Relaxed structures from a DFT study of Ir on Mo's site at the coherent twin boundary on (112) in Mo (Im-3m)

They can include metastable forms and reference structures, such as a clean host or a free molecule. Learned potentials proposed many of the starting structures, and made any amorphous part.

A guest at one site (IrMo167), relaxed in r2SCAN with the slip held:
168
Lattice="0 -8.9119 0 8.1861 4.4559 0 0 0 36.1514" pbc="T T T"
Mo 0.906 -6.684 1.236
Mo 3.634 -6.684 1.239
Mo 0.905 -2.228 1.238
Mo 3.634 -2.228 1.237
Mo 6.365 -2.228 1.239
Mo 6.364 2.228 1.24
Mo 2.727 -4.456 2.524
Mo 5.451 -4.456 2.525
Mo 2.727 0.001 2.524
Mo 5.451 0 2.525
Mo 8.185 0 2.525
Mo 8.185 4.455 2.525
Mo 1.82 -6.684 3.824
Mo 1.823 -2.228 3.814
Mo 4.552 -2.228 3.811
Mo 7.272 -2.228 3.8
Mo 4.549 2.228 3.828
Mo 7.28 2.228 3.814
Mo 0.918 -4.461 5.095
Mo 3.646 -4.459 5.1
Mo 6.383 -4.452 5.095
Mo 0.918 0.005 5.095
Mo 3.646 0.003 5.1
Mo 6.383 -0.004 5.095
Mo 0.004 -6.684 6.38
Mo 2.719 -6.684 6.395
Mo 0.006 -2.228 6.382
Mo 2.731 -2.228 6.364
Mo 5.456 -2.228 6.386
Mo 5.469 2.228 6.391
Mo 1.832 -4.462 7.644
Mo 4.556 -4.462 7.627
Mo 7.298 -4.442 7.647
Mo 1.832 0.006 7.644
Mo 4.556 0.006 7.627
Mo 7.298 -0.014 7.647
Ir 0.843 -6.684 8.986
Mo 3.663 -6.684 8.986
Mo 0.926 -2.228 8.986
Mo 3.623 -2.228 8.986
Mo 6.276 -2.228 8.986
Mo 6.384 2.228 8.986
Mo 1.832 -4.462 10.328
Mo 4.556 -4.462 10.345
Mo 7.298 -4.442 10.325
Mo 1.832 0.006 10.328
Mo 4.556 0.006 10.345
Mo 7.298 -0.014 10.325
Mo 0.004 -6.684 11.592
Mo 2.719 -6.684 11.577
Mo 0.006 -2.228 11.59
Mo 2.731 -2.228 11.608
Mo 5.456 -2.228 11.586
Mo 5.469 2.228 11.581
Mo 0.918 -4.461 12.877
Mo 3.646 -4.459 12.872
Mo 6.383 -4.452 12.877
Mo 0.918 0.005 12.877
Mo 3.646 0.003 12.872
Mo 6.383 -0.004 12.877
Mo 1.82 -6.684 14.148
Mo 4.549 2.228 14.144
Mo 1.823 -2.228 14.158
Mo 4.552 -2.228 14.161
Mo 7.272 -2.228 14.172
Mo 7.28 2.228 14.158
Mo 2.727 -4.456 15.448
Mo 5.451 -4.456 15.447
Mo 2.727 0.001 15.448
Mo 5.451 0 15.447
Mo 8.185 0 15.447
Mo 8.185 4.455 15.447
Mo 0.906 -6.684 16.736
Mo 3.634 -6.684 16.733
Mo 0.905 -2.228 16.734
Mo 3.634 -2.228 16.735
Mo 6.365 -2.228 16.733
Mo 6.364 2.228 16.732
Mo 1.816 -4.456 18.018
Mo 4.546 -4.456 18.019
Mo 7.272 -4.457 18.02
Mo 1.816 0 18.018
Mo 4.546 0 18.019
Mo 7.272 0.001 18.02
Mo 2.727 -6.684 19.305
Mo 2.725 -2.228 19.305
Mo 5.454 -2.228 19.304
Mo 8.184 -2.228 19.304
Mo 5.454 2.228 19.305
Mo 8.184 2.228 19.305
Mo 0.908 -4.456 20.592
Mo 3.636 -4.456 20.592
Mo 6.365 -4.456 20.592
Mo 0.908 0 20.592
Mo 3.636 0 20.592
Mo 6.365 0 20.592
Mo 1.812 -6.684 21.883
Mo 1.812 -2.228 21.883
Mo 4.541 -2.228 21.883
Mo 7.269 -2.228 21.884
Mo 4.541 2.228 21.883
Mo 7.269 2.228 21.883
Mo 2.718 -4.456 23.163
Mo 5.446 -4.456 23.163
Mo 8.176 -4.456 23.163
Mo 2.718 0 23.163
Mo 5.446 0 23.163
Mo 8.176 0 23.163
Mo 0.916 -6.684 24.45
Mo 3.645 -6.684 24.451
Mo 0.916 -2.228 24.45
Mo 3.645 -2.228 24.451
Mo 6.374 -2.228 24.45
Mo 6.374 2.228 24.45
Mo 1.816 -4.456 25.705
Mo 4.545 -4.456 25.704
Mo 7.274 -4.456 25.705
Mo 1.816 0 25.705
Mo 4.545 0 25.704
Mo 7.274 0 25.705
Mo 0.018 -6.684 27.062
Mo 2.749 -6.684 27.062
Mo 0.019 -2.228 27.062
Mo 2.749 -2.228 27.062
Mo 5.476 -2.228 27.062
Mo 5.476 2.228 27.062
Mo 1.816 -4.456 28.418
Mo 4.545 -4.456 28.419
Mo 7.274 -4.456 28.418
Mo 1.816 0 28.418
Mo 4.545 0 28.419
Mo 7.274 0 28.418
Mo 0.916 -6.684 29.673
Mo 3.645 -6.684 29.673
Mo 0.916 -2.228 29.673
Mo 3.645 -2.228 29.672
Mo 6.374 -2.228 29.673
Mo 6.374 2.228 29.673
Mo 2.718 -4.456 30.961
Mo 5.446 -4.456 30.96
Mo 8.176 -4.456 30.96
Mo 2.718 0 30.961
Mo 5.446 0 30.96
Mo 8.176 0 30.96
Mo 1.812 -6.684 32.24
Mo 1.812 -2.228 32.24
Mo 4.541 -2.228 32.241
Mo 7.269 -2.228 32.239
Mo 4.541 2.228 32.241
Mo 7.269 2.228 32.24
Mo 0.908 -4.456 33.532
Mo 3.636 -4.456 33.531
Mo 6.365 -4.456 33.531
Mo 0.908 0 33.532
Mo 3.636 0 33.531
Mo 6.365 0 33.531
Mo 2.727 -6.684 34.819
Mo 2.725 -2.228 34.818
Mo 5.454 -2.228 34.819
Mo 8.184 -2.228 34.82
Mo 5.454 2.228 34.819
Mo 8.184 2.228 34.818
Mo 1.816 -4.456 36.105
Mo 4.546 -4.456 36.104
Mo 7.272 -4.457 36.103
Mo 1.816 0 36.105
Mo 4.546 0 36.104
Mo 7.272 0.001 36.103

A guest at one site (IrMo167), relaxed in r2SCAN with the slip held:
168
Lattice="0 -8.9119 0 8.1861 4.4559 0 0 0 36.1514" pbc="T T T"
Mo 0.905 -6.683 1.238
Mo 3.634 -6.684 1.238
Mo 0.905 -2.229 1.238
Mo 3.634 -2.227 1.238
Mo 6.361 -2.228 1.238
Mo 6.361 2.228 1.238
Mo 2.727 -4.456 2.524
Mo 5.46 -4.456 2.521
Mo 8.179 -4.456 2.517
Mo 2.728 0 2.524
Mo 5.449 0 2.536
Mo 8.182 0 2.522
Mo 1.825 -6.686 3.817
Mo 1.825 -2.226 3.817
Mo 4.558 -2.226 3.82
Mo 7.285 -2.226 3.815
Mo 4.558 2.226 3.82
Mo 7.285 2.226 3.815
Mo 0.93 -4.456 5.093
Mo 3.667 -4.456 5.076
Mo 6.383 -4.456 5.105
Mo 0.913 0 5.059
Mo 3.639 0 5.116
Mo 6.403 0 5.11
Mo 0.028 -6.721 6.399
Mo 2.75 -6.66 6.374
Mo 2.75 -2.252 6.374
Mo 0.028 -2.191 6.399
Mo 5.47 -2.225 6.382
Mo 5.47 2.225 6.382
Mo 1.835 -4.456 7.615
Ir 1.88 0 7.584
Mo 4.61 0 7.642
Mo 7.326 0 7.644
Mo 4.554 -4.456 7.65
Mo 7.275 -4.456 7.659
Mo 0.875 -6.685 9.009
Mo 3.617 -6.732 8.953
Mo 0.875 -2.227 9.009
Mo 3.617 -2.18 8.953
Mo 6.357 -2.228 8.993
Mo 6.357 2.228 8.993
Mo 1.827 -4.456 10.317
Mo 4.532 -4.456 10.336
Mo 1.801 0 10.272
Mo 7.269 0 10.346
Mo 7.268 -4.456 10.366
Mo 4.566 0 10.355
Mo 2.717 -6.697 11.589
Mo 2.717 -2.215 11.589
Mo 5.44 -2.228 11.596
Mo 8.182 -2.228 11.585
Mo 5.44 2.228 11.596
Mo 8.182 2.228 11.585
Mo 0.918 -4.456 12.874
Mo 3.637 -4.456 12.876
Mo 6.367 -4.456 12.883
Mo 0.907 0 12.886
Mo 3.627 0 12.867
Mo 6.373 0 12.885
Mo 1.817 -6.684 14.157
Mo 1.817 -2.228 14.157
Mo 4.547 -2.228 14.16
Mo 7.274 -2.225 14.159
Mo 4.547 2.228 14.16
Mo 7.274 2.225 14.159
Mo 2.724 -4.456 15.447
Mo 5.451 -4.456 15.449
Mo 8.183 -4.456 15.447
Mo 2.724 0 15.449
Mo 5.449 0 15.446
Mo 8.184 0 15.45
Mo 0.907 -6.684 16.735
Mo 3.635 -6.684 16.736
Mo 0.907 -2.227 16.735
Mo 3.635 -2.228 16.736
Mo 6.366 -2.228 16.735
Mo 6.366 2.228 16.735
Mo 1.819 -4.456 18.022
Mo 4.547 -4.456 18.02
Mo 7.276 -4.456 18.021
Mo 1.819 0 18.02
Mo 4.548 0 18.021
Mo 7.276 0 18.02
Mo 0.002 -6.684 19.306
Mo 2.731 -6.684 19.305
Mo 0.002 -2.228 19.306
Mo 2.731 -2.228 19.305
Mo 5.459 -2.228 19.307
Mo 5.459 2.228 19.307
Mo 0.913 -4.456 20.592
Mo 3.642 -4.456 20.593
Mo 6.371 -4.456 20.592
Mo 0.914 0 20.594
Mo 3.642 0 20.592
Mo 6.372 0 20.593
Mo 1.819 -6.684 21.884
Mo 1.819 -2.228 21.884
Mo 4.548 -2.228 21.883
Mo 7.277 -2.228 21.884
Mo 4.548 2.228 21.883
Mo 7.277 2.228 21.884
Mo 2.726 -4.456 23.163
Mo 5.454 -4.456 23.164
Mo 8.183 -4.456 23.163
Mo 2.726 0 23.164
Mo 5.454 0 23.163
Mo 8.183 0 23.163
Mo 0.924 -6.684 24.451
Mo 3.653 -6.684 24.451
Mo 0.924 -2.228 24.451
Mo 3.653 -2.228 24.451
Mo 6.381 -2.228 24.451
Mo 6.381 2.228 24.451
Mo 1.826 -4.456 25.706
Mo 4.554 -4.456 25.705
Mo 7.283 -4.456 25.705
Mo 1.825 0 25.706
Mo 4.555 0 25.706
Mo 7.283 0 25.705
Mo 0.022 -6.684 27.061
Mo 2.75 -6.684 27.061
Mo 0.022 -2.228 27.061
Mo 2.75 -2.228 27.061
Mo 5.48 -2.228 27.062
Mo 5.48 2.228 27.062
Mo 1.809 -4.456 28.419
Mo 4.537 -4.456 28.42
Mo 7.266 -4.456 28.418
Mo 1.81 0 28.419
Mo 4.537 0 28.419
Mo 7.266 0 28.42
Mo 0.909 -6.684 29.672
Mo 3.638 -6.684 29.672
Mo 0.909 -2.228 29.672
Mo 3.638 -2.228 29.672
Mo 6.366 -2.228 29.672
Mo 6.366 2.228 29.672
Mo 2.709 -4.456 30.96
Mo 5.439 -4.456 30.959
Mo 8.167 -4.456 30.96
Mo 2.71 0 30.96
Mo 5.438 0 30.96
Mo 8.167 0 30.96
Mo 1.804 -6.684 32.239
Mo 1.804 -2.228 32.239
Mo 4.533 -2.228 32.24
Mo 7.262 -2.228 32.24
Mo 4.533 2.228 32.24
Mo 7.262 2.228 32.24
Mo 0.9 -4.456 33.532
Mo 3.629 -4.456 33.529
Mo 6.358 -4.456 33.532
Mo 0.901 0 33.531
Mo 3.629 0 33.531
Mo 6.357 0 33.531
Mo 2.72 -6.684 34.819
Mo 2.72 -2.228 34.819
Mo 5.448 -2.228 34.818
Mo 8.176 -2.227 34.816
Mo 5.448 2.228 34.818
Mo 8.176 2.227 34.816
Mo 1.811 -4.456 36.101
Mo 4.539 -4.456 36.104
Mo 7.27 -4.456 36.103
Mo 1.812 0 36.104
Mo 4.541 0 36.104
Mo 7.268 0 36.106

A guest at one site (IrMo167), relaxed in r2SCAN with the slip held:
168
Lattice="0 -8.9119 0 8.1861 4.4559 0 0 0 36.1514" pbc="T T T"
Mo 0.91 -6.684 1.237
Mo 0.909 -2.228 1.237
Mo 3.64 -2.228 1.235
Mo 6.361 -2.228 1.23
Mo 6.365 2.228 1.236
Mo 3.629 -6.684 1.252
Mo 0 -8.91 2.524
Mo 0 -4.458 2.524
Mo 2.73 -4.459 2.526
Mo 5.457 -4.457 2.522
Mo 2.73 0.003 2.526
Mo 5.457 0.001 2.522
Mo 1.8 -6.684 3.845
Mo 1.835 -2.228 3.803
Mo 4.555 -2.228 3.817
Mo 7.273 -2.228 3.781
Mo 4.573 2.228 3.828
Mo 7.282 2.228 3.812
Mo 3.654 -4.463 5.091
Mo 0.932 -4.425 5.077
Mo 6.404 -4.424 5.109
Mo 0.932 -0.031 5.077
Mo 3.654 0.007 5.091
Mo 6.404 -0.032 5.109
Ir 0.025 -6.684 6.39
Mo 2.757 -6.684 6.372
Mo 2.711 -2.228 6.383
Mo 5.427 -2.228 6.374
Mo 5.476 2.228 6.385
Mo 8.178 2.228 6.377
Mo 1.797 -4.483 7.606
Mo 4.555 -4.455 7.627
Mo 1.797 0.027 7.606
Mo 4.555 -0.001 7.627
Mo 7.27 -4.469 7.656
Mo 7.27 0.014 7.656
Mo 0.917 -6.684 9.023
Mo 3.631 -6.684 8.979
Mo 0.89 -2.228 8.977
Mo 3.61 -2.228 8.975
Mo 6.368 -2.228 8.956
Mo 6.341 2.228 9.002
Mo 1.82 -4.465 10.324
Mo 4.548 -4.451 10.336
Mo 7.27 -4.459 10.336
Mo 1.82 0.009 10.324
Mo 4.548 -0.005 10.336
Mo 7.27 0.003 10.336
Mo 2.728 -6.684 11.602
Mo 2.719 -2.228 11.592
Mo 5.452 -2.228 11.589
Mo 8.178 -2.228 11.58
Mo 5.447 2.228 11.601
Mo 8.183 2.228 11.589
Mo 0.917 -4.457 12.878
Mo 3.645 -4.453 12.874
Mo 6.375 -4.455 12.879
Mo 0.917 0.001 12.878
Mo 3.645 -0.003 12.874
Mo 6.375 -0.001 12.879
Mo 1.822 -6.684 14.155
Mo 1.824 -2.228 14.157
Mo 4.552 -2.228 14.158
Mo 7.28 -2.228 14.159
Mo 4.553 2.228 14.163
Mo 7.282 2.228 14.159
Mo -0.001 -4.456 15.449
Mo 2.727 -4.455 15.448
Mo 5.455 -4.456 15.448
Mo -0.001 0 15.449
Mo 2.727 -0.001 15.448
Mo 5.455 0 15.448
Mo 0.909 -6.684 16.736
Mo 3.638 -6.684 16.735
Mo 0.909 -2.228 16.736
Mo 3.638 -2.228 16.735
Mo 6.367 -2.228 16.736
Mo 6.367 2.228 16.738
Mo 1.819 -4.456 18.02
Mo 4.548 -4.456 18.021
Mo 7.276 -4.456 18.02
Mo 1.819 0 18.02
Mo 4.548 0 18.021
Mo 7.276 0 18.02
Mo 0.001 -6.684 19.305
Mo 2.73 -6.684 19.306
Mo 0.001 -2.228 19.306
Mo 2.73 -2.228 19.306
Mo 5.458 -2.228 19.307
Mo 5.458 2.228 19.306
Mo 0.911 -4.456 20.593
Mo 3.64 -4.456 20.593
Mo 6.369 -4.456 20.593
Mo 0.911 0 20.593
Mo 3.64 0 20.593
Mo 6.369 0 20.593
Mo 1.816 -6.684 21.884
Mo 1.816 -2.228 21.884
Mo 4.544 -2.228 21.883
Mo 7.273 -2.228 21.884
Mo 4.544 2.228 21.884
Mo 7.273 2.228 21.884
Mo 2.721 -4.456 23.163
Mo 5.449 -4.456 23.164
Mo 8.178 -4.456 23.164
Mo 2.721 0 23.163
Mo 5.449 0 23.164
Mo 8.178 0 23.164
Mo 0.918 -6.684 24.451
Mo 3.646 -6.684 24.451
Mo 0.917 -2.228 24.451
Mo 3.646 -2.228 24.451
Mo 6.375 -2.228 24.451
Mo 6.375 2.228 24.451
Mo 1.817 -4.456 25.706
Mo 4.546 -4.456 25.705
Mo 7.275 -4.456 25.706
Mo 1.817 0 25.706
Mo 4.546 0 25.705
Mo 7.275 0 25.706
Mo 0.012 -6.684 27.062
Mo 2.741 -6.684 27.062
Mo 0.012 -2.228 27.063
Mo 2.741 -2.228 27.061
Mo 5.47 -2.228 27.063
Mo 5.47 2.228 27.063
Mo 1.812 -4.456 28.419
Mo 4.542 -4.456 28.419
Mo 7.27 -4.456 28.42
Mo 1.812 0 28.419
Mo 4.542 0 28.419
Mo 7.27 0 28.42
Mo 0.914 -6.684 29.674
Mo 3.642 -6.684 29.674
Mo 0.914 -2.228 29.674
Mo 3.642 -2.228 29.673
Mo 6.371 -2.228 29.673
Mo 6.371 2.228 29.674
Mo 2.717 -4.456 30.961
Mo 5.445 -4.456 30.961
Mo 8.174 -4.456 30.961
Mo 2.717 0 30.961
Mo 5.445 0 30.961
Mo 8.174 0 30.961
Mo 1.812 -6.684 32.24
Mo 1.811 -2.228 32.239
Mo 4.541 -2.228 32.242
Mo 7.27 -2.228 32.24
Mo 4.54 2.228 32.241
Mo 7.268 2.228 32.241
Mo 0.909 -4.456 33.532
Mo 3.637 -4.456 33.531
Mo 6.366 -4.458 33.53
Mo 0.909 0 33.532
Mo 3.637 0 33.531
Mo 6.366 0.002 33.53
Mo 2.728 -6.684 34.82
Mo -0.001 -2.228 34.818
Mo 2.727 -2.228 34.82
Mo 5.458 -2.228 34.819
Mo 8.185 -2.228 34.819
Mo 5.454 2.228 34.822
Mo 1.82 -4.457 36.104
Mo 4.547 -4.456 36.103
Mo 7.276 -4.457 36.105
Mo 1.82 0.001 36.104
Mo 4.547 0 36.103
Mo 7.276 0.001 36.105

A guest at one site (IrMo167), relaxed in r2SCAN with the slip held:
168
Lattice="0 -8.9119 0 8.1861 4.4559 0 0 0 36.1514" pbc="T T T"
Ir 0.909 -6.684 1.232
Mo 3.673 -6.684 1.235
Mo 0.91 -2.228 1.234
Mo 3.626 -2.228 1.233
Mo 6.332 -2.228 1.234
Mo 6.378 2.228 1.234
Mo 2.702 -4.49 2.499
Mo 5.458 -4.453 2.518
Mo 2.702 0.034 2.499
Mo 5.458 -0.003 2.518
Mo 8.173 0.029 2.536
Mo 8.173 4.427 2.536
Mo 1.832 -6.684 3.843
Mo 1.823 -2.228 3.809
Mo 4.53 -2.228 3.792
Mo 7.305 -2.228 3.773
Mo 4.551 2.228 3.807
Mo 7.272 2.228 3.82
Mo 0.918 -4.457 5.085
Mo 3.646 -4.454 5.085
Mo 6.373 -4.453 5.084
Mo 0.918 0.001 5.085
Mo 3.646 -0.002 5.085
Mo 6.373 -0.003 5.084
Mo 2.724 -6.684 6.385
Mo 2.722 -2.228 6.373
Mo 5.461 -2.228 6.355
Mo 8.176 -2.228 6.373
Mo 5.446 2.228 6.373
Mo 8.18 2.228 6.372
Mo 1.821 -4.455 7.625
Mo 4.55 -4.454 7.626
Mo 7.278 -4.456 7.627
Mo 1.821 -0.001 7.625
Mo 4.55 -0.002 7.626
Mo 7.278 0 7.627
Mo 0.896 -6.684 8.985
Mo 3.625 -6.684 8.977
Mo 0.9 -2.228 8.987
Mo 3.63 -2.228 8.979
Mo 6.355 -2.228 8.981
Mo 6.358 2.228 8.982
Mo 1.825 -4.455 10.339
Mo 4.553 -4.456 10.339
Mo 7.281 -4.455 10.34
Mo 1.825 -0.001 10.339
Mo 4.553 0 10.339
Mo 7.281 -0.001 10.34
Mo 2.721 -6.684 11.594
Mo 2.724 -2.228 11.595
Mo 5.451 -2.228 11.593
Mo 8.18 -2.228 11.594
Mo 5.451 2.228 11.593
Mo 8.18 2.228 11.593
Mo 0.919 -4.456 12.881
Mo 3.648 -4.456 12.88
Mo 6.376 -4.456 12.881
Mo 0.919 0 12.881
Mo 3.648 0 12.88
Mo 6.376 0 12.881
Mo 1.824 -6.684 14.16
Mo 1.824 -2.228 14.16
Mo 4.553 -2.228 14.16
Mo 7.281 -2.228 14.16
Mo 4.552 2.228 14.16
Mo 7.281 2.228 14.16
Mo 2.727 -4.456 15.451
Mo 5.456 -4.456 15.451
Mo 8.185 -4.456 15.452
Mo 2.727 0 15.451
Mo 5.456 0 15.451
Mo 8.185 0 15.452
Mo 0.908 -6.684 16.738
Mo 3.637 -6.684 16.738
Mo 0.908 -2.228 16.738
Mo 3.637 -2.228 16.739
Mo 6.366 -2.228 16.739
Mo 6.366 2.228 16.738
Mo 1.819 -4.456 18.023
Mo 4.547 -4.456 18.023
Mo 7.276 -4.456 18.023
Mo 1.819 0 18.023
Mo 4.547 0 18.023
Mo 7.276 0 18.023
Mo 0 -6.684 19.308
Mo 2.729 -6.684 19.308
Mo 0.001 -2.228 19.308
Mo 2.729 -2.228 19.308
Mo 5.458 -2.228 19.308
Mo 5.458 2.228 19.308
Mo 0.91 -4.456 20.595
Mo 3.639 -4.456 20.595
Mo 6.368 -4.456 20.595
Mo 0.91 0 20.595
Mo 3.639 0 20.595
Mo 6.368 0 20.595
Mo 1.814 -6.684 21.886
Mo 1.814 -2.228 21.886
Mo 4.543 -2.228 21.886
Mo 7.272 -2.228 21.886
Mo 4.543 2.228 21.886
Mo 7.271 2.228 21.886
Mo 2.719 -4.456 23.166
Mo 5.448 -4.456 23.165
Mo 8.177 -4.456 23.165
Mo 2.719 0 23.166
Mo 5.448 0 23.165
Mo 8.177 0 23.165
Mo 0.916 -6.684 24.453
Mo 3.645 -6.684 24.453
Mo 0.916 -2.228 24.453
Mo 3.645 -2.228 24.452
Mo 6.374 -2.228 24.452
Mo 6.374 2.228 24.453
Mo 1.816 -4.456 25.707
Mo 4.545 -4.456 25.706
Mo 7.273 -4.456 25.707
Mo 1.816 0 25.707
Mo 4.545 0 25.706
Mo 7.273 0 25.707
Mo 0.011 -6.684 27.065
Mo 2.74 -6.684 27.063
Mo 0.011 -2.228 27.064
Mo 2.739 -2.228 27.063
Mo 5.468 -2.228 27.064
Mo 5.468 2.228 27.064
Mo 1.814 -4.456 28.422
Mo 4.542 -4.456 28.42
Mo 7.271 -4.457 28.418
Mo 1.814 0 28.422
Mo 4.542 0 28.42
Mo 7.271 0.001 28.418
Mo 0.916 -6.684 29.674
Mo 3.645 -6.684 29.676
Mo 0.916 -2.228 29.673
Mo 3.644 -2.228 29.674
Mo 6.374 -2.228 29.677
Mo 6.371 2.228 29.68
Mo 2.721 -4.456 30.962
Mo 5.448 -4.457 30.962
Mo 8.178 -4.457 30.963
Mo 2.721 0 30.962
Mo 5.448 0.001 30.962
Mo 8.178 0.001 30.963
Mo 1.815 -6.684 32.241
Mo 1.815 -2.228 32.242
Mo 4.547 -2.228 32.241
Mo 7.268 -2.228 32.231
Mo 7.273 2.228 32.24
Mo 4.534 2.228 32.258
Mo 0.912 -4.458 33.533
Mo 3.643 -4.459 33.535
Mo 6.37 -4.457 33.533
Mo 0.912 0.002 33.533
Mo 3.643 0.003 33.535
Mo 6.37 0.001 33.533
Mo 0.002 -2.228 34.818
Mo 2.739 -2.228 34.806
Mo 5.461 -2.228 34.821
Mo 8.18 -2.228 34.785
Mo 5.481 2.228 34.833
Mo 2.706 -6.684 34.856
Mo 4.548 -4.459 36.103
Mo 1.832 -4.427 36.085
Mo 7.304 -4.422 36.121
Mo 1.832 -0.029 36.085
Mo 4.548 0.003 36.103
Mo 7.304 -0.034 36.121

A guest at one site (IrMo167), relaxed in r2SCAN with the slip held:
168
Lattice="0 -8.9119 0 8.1861 4.4559 0 0 0 36.1514" pbc="T T T"
Mo 0.896 -6.656 1.248
Mo 3.611 -6.718 1.212
Mo 0.896 -2.256 1.248
Mo 3.611 -2.194 1.212
Mo 6.368 -2.231 1.23
Mo 6.368 2.231 1.23
Mo 2.726 -4.456 2.517
Mo 5.435 -4.456 2.501
Mo 0.021 0 2.482
Mo 5.454 0 2.514
Mo 8.175 0 2.531
Mo 2.732 0 2.552
Mo 1.823 -6.686 3.806
Mo 1.823 -2.226 3.806
Mo 4.55 -2.229 3.806
Mo 7.278 -2.23 3.805
Mo 4.55 2.229 3.806
Mo 7.278 2.23 3.805
Mo 0.919 -4.456 5.085
Mo 3.647 -4.456 5.087
Mo 6.383 -4.456 5.07
Mo 0.915 0 5.085
Mo 3.652 0 5.096
Mo 6.371 0 5.087
Mo 2.721 -6.684 6.371
Mo 2.721 -2.228 6.371
Mo 5.45 -2.229 6.374
Mo 8.178 -2.228 6.372
Mo 5.45 2.229 6.374
Mo 8.178 2.228 6.372
Mo 1.824 -4.456 7.629
Mo 4.553 -4.456 7.622
Mo 7.28 -4.456 7.625
Mo 1.821 0 7.626
Mo 4.55 0 7.628
Mo 7.283 0 7.626
Mo 0.899 -6.684 8.983
Mo 3.628 -6.682 8.985
Mo 0.899 -2.228 8.983
Mo 3.628 -2.23 8.985
Mo 6.357 -2.228 8.983
Mo 6.357 2.228 8.983
Mo 1.825 -4.456 10.342
Mo 4.554 -4.456 10.339
Mo 7.282 -4.456 10.34
Mo 1.826 0 10.34
Mo 4.554 0 10.342
Mo 7.282 0 10.34
Mo 2.723 -6.684 11.594
Mo 2.723 -2.228 11.594
Mo 5.452 -2.229 11.595
Mo 8.181 -2.228 11.594
Mo 5.452 2.229 11.595
Mo 8.181 2.228 11.594
Mo 0.92 -4.456 12.882
Mo 3.648 -4.456 12.882
Mo 6.377 -4.456 12.881
Mo 0.92 0 12.881
Mo 3.648 0 12.882
Mo 6.377 0 12.882
Mo 1.824 -6.684 14.161
Mo 1.824 -2.228 14.161
Mo 4.553 -2.228 14.161
Mo 7.282 -2.228 14.161
Mo 4.553 2.228 14.161
Mo 7.282 2.228 14.161
Mo 2.728 -4.456 15.452
Mo 5.457 -4.456 15.453
Mo -0.001 0 15.452
Mo 2.728 0 15.452
Mo 5.457 0 15.452
Mo 8.185 0 15.452
Mo 0.909 -6.684 16.739
Mo 3.638 -6.684 16.739
Mo 0.909 -2.228 16.739
Mo 3.638 -2.228 16.739
Mo 6.366 -2.228 16.739
Mo 6.366 2.228 16.739
Mo 1.819 -4.456 18.024
Mo 4.548 -4.456 18.024
Mo 7.277 -4.456 18.024
Mo 1.819 0 18.024
Mo 4.548 0 18.024
Mo 7.277 0 18.024
Mo 0 -6.684 19.309
Mo 2.729 -6.684 19.308
Mo 0 -2.228 19.309
Mo 2.729 -2.228 19.308
Mo 5.458 -2.228 19.309
Mo 5.458 2.228 19.309
Mo 0.91 -4.456 20.595
Mo 3.639 -4.456 20.596
Mo 6.368 -4.456 20.596
Mo 0.91 0 20.595
Mo 3.639 0 20.595
Mo 6.368 0 20.595
Mo 1.814 -6.684 21.886
Mo 1.814 -2.228 21.886
Mo 4.543 -2.228 21.886
Mo 7.271 -2.228 21.887
Mo 4.543 2.228 21.886
Mo 7.271 2.228 21.887
Mo 2.718 -4.456 23.166
Mo 5.447 -4.456 23.166
Mo 8.176 -4.456 23.166
Mo 2.718 0 23.166
Mo 5.447 0 23.166
Mo 8.176 0 23.166
Mo 0.915 -6.684 24.454
Mo 3.644 -6.684 24.454
Mo 0.915 -2.228 24.454
Mo 3.644 -2.228 24.454
Mo 6.372 -2.227 24.453
Mo 6.372 2.227 24.453
Mo 1.814 -4.456 25.706
Mo 4.542 -4.456 25.708
Mo 7.271 -4.456 25.706
Mo 1.813 0 25.708
Mo 4.542 0 25.708
Mo 7.271 0 25.708
Mo 0.01 -6.682 27.062
Mo 2.74 -6.684 27.065
Mo 0.01 -2.23 27.062
Mo 2.74 -2.228 27.065
Mo 5.468 -2.228 27.065
Mo 5.468 2.228 27.065
Mo 1.814 -4.456 28.419
Mo 4.541 -4.456 28.422
Mo 7.274 -4.456 28.419
Mo 1.817 0 28.422
Mo 4.545 0 28.423
Mo 7.271 0 28.425
Mo 0.917 -6.684 29.677
Mo 3.647 -6.684 29.676
Mo 0.917 -2.228 29.677
Mo 3.647 -2.227 29.676
Mo 6.374 -2.227 29.674
Mo 6.374 2.227 29.674
Mo 2.719 -4.456 30.963
Mo 5.454 -4.456 30.96
Mo 8.172 -4.456 30.952
Mo 2.723 0 30.963
Mo 5.441 0 30.977
Mo 8.177 0 30.96
Mo 1.815 -6.686 32.242
Mo 1.815 -2.226 32.242
Mo 4.547 -2.226 32.243
Mo 7.274 -2.227 32.242
Mo 4.547 2.226 32.243
Mo 7.274 2.227 32.242
Mo 0.912 -4.456 33.531
Mo 3.65 -4.456 33.517
Mo 6.371 -4.456 33.534
Mo 0.906 0 33.496
Mo 6.39 0 33.546
Mo 3.617 0 33.566
Mo 0.027 -6.718 34.836
Mo 2.742 -6.656 34.8
Mo 2.742 -2.256 34.8
Mo 0.027 -2.194 34.836
Mo 5.457 -2.225 34.818
Mo 5.457 2.225 34.818
Mo 1.819 -4.456 36.1
Mo 4.536 -4.456 36.099
Mo 7.242 -4.456 36.098
Ir 1.819 0 36.1
Mo 4.582 0 36.101
Mo 7.289 0 36.1
